Relaxed crystal structures

W3Te2Br2 (R3), relaxed in r2SCAN+D4:
{"group": "R3", "cell": {"a": 10.352, "c": 11.466}, "sites": [["W", "9b", 0.0142, 0.1524, 0.4065], ["W", "9b", 0.9877, 0.8463, 0.5971], ["Te", "9b", 0.3305, 0.29, 0.4064], ["Br", "9b", 0.6858, 0.7131, 0.5926], ["Te", "3a", 0, 0, 0.7979], ["Br", "3a", 0, 0, 0.219]]}

AuTe2Br (Cmcm), relaxed in r2SCAN+D4:
{"group": "Cmcm", "cell": {"a": 3.967, "b": 14.576, "c": 8.543}, "sites": [["Au", "4a", 0, 0, 0], ["Te", "8f", 0, 0.6145, 0.0834], ["Br", "4c", 0, 0.831, 0.25]]}

AuTe2Br (Cmcm), relaxed in r2SCAN+D4:
{"group": "Cmcm", "cell": {"a": 4.002, "b": 12.899, "c": 9.044}, "sites": [["Au", "4a", 0, 0, 0], ["Te", "8f", 0, 0.6237, 0.0896], ["Br", "4c", 0, 0.322, 0.25]]}

IrTeBr (P3m1), relaxed in r2SCAN:
{"group": "P3m1", "cell": {"a": 3.805, "c": 6.562}, "sites": [["Ir", "1a", 0, 0, 0], ["Te", "1c", "2/3", "1/3", 0.794], ["Br", "1b", "1/3", "2/3", 0.2349]]}
